Relaxed crystal structures

LiSn (I213), relaxed in r2SCAN:
{"group": "I2_13", "cell": {"a": 6.936}, "sites": [["Sn", "8a", 0.0304, 0.0304, 0.0304], ["Li", "8a", 0.2828, 0.2828, 0.2828]]}

NaSn (I213), relaxed in r2SCAN:
{"group": "I2_13", "cell": {"a": 7.494}, "sites": [["Sn", "8a", 0.0489, 0.0489, 0.0489], ["Na", "8a", 0.2895, 0.2895, 0.2895]]}

LiSn (I4/mmm), relaxed in r2SCAN:
{"group": "I4/mmm", "cell": {"a": 6.896, "c": 6.816}, "sites": [["Sn", "8h", 0.2338, 0.2338, 0], ["Li", "4e", 0, 0, 0.2859], ["Li", "4d", 0, 0.5, 0.25]]}

LiSn (Imma), relaxed in r2SCAN:
{"group": "Imma", "cell": {"a": 6.805, "b": 7.072, "c": 6.88}, "sites": [["Li", "8h", 0, 0.0334, 0.2174], ["Sn", "8i", 0.2206, 0.25, 0.5298]]}

LiSn (Imma), relaxed in r2SCAN:
{"group": "Imma", "cell": {"a": 6.836, "b": 6.971, "c": 6.946}, "sites": [["Li", "8h", 0, 0.0333, 0.2162], ["Sn", "8i", 0.2194, 0.25, 0.5298]]}

LiSn (I41/amd), relaxed in r2SCAN:
{"group": "I4_1/amd", "origin": 1, "cell": {"a": 4.347, "c": 8.946}, "sites": [["Sn", "4a", 0, 0, 0], ["Li", "4b", 0, 0, 0.5]]}

LiSn (P213), relaxed in r2SCAN:
{"group": "P2_13", "cell": {"a": 5.528}, "sites": [["Li", "4a", 0.1473, 0.1473, 0.1473], ["Sn", "4a", 0.8534, 0.8534, 0.8534]]}
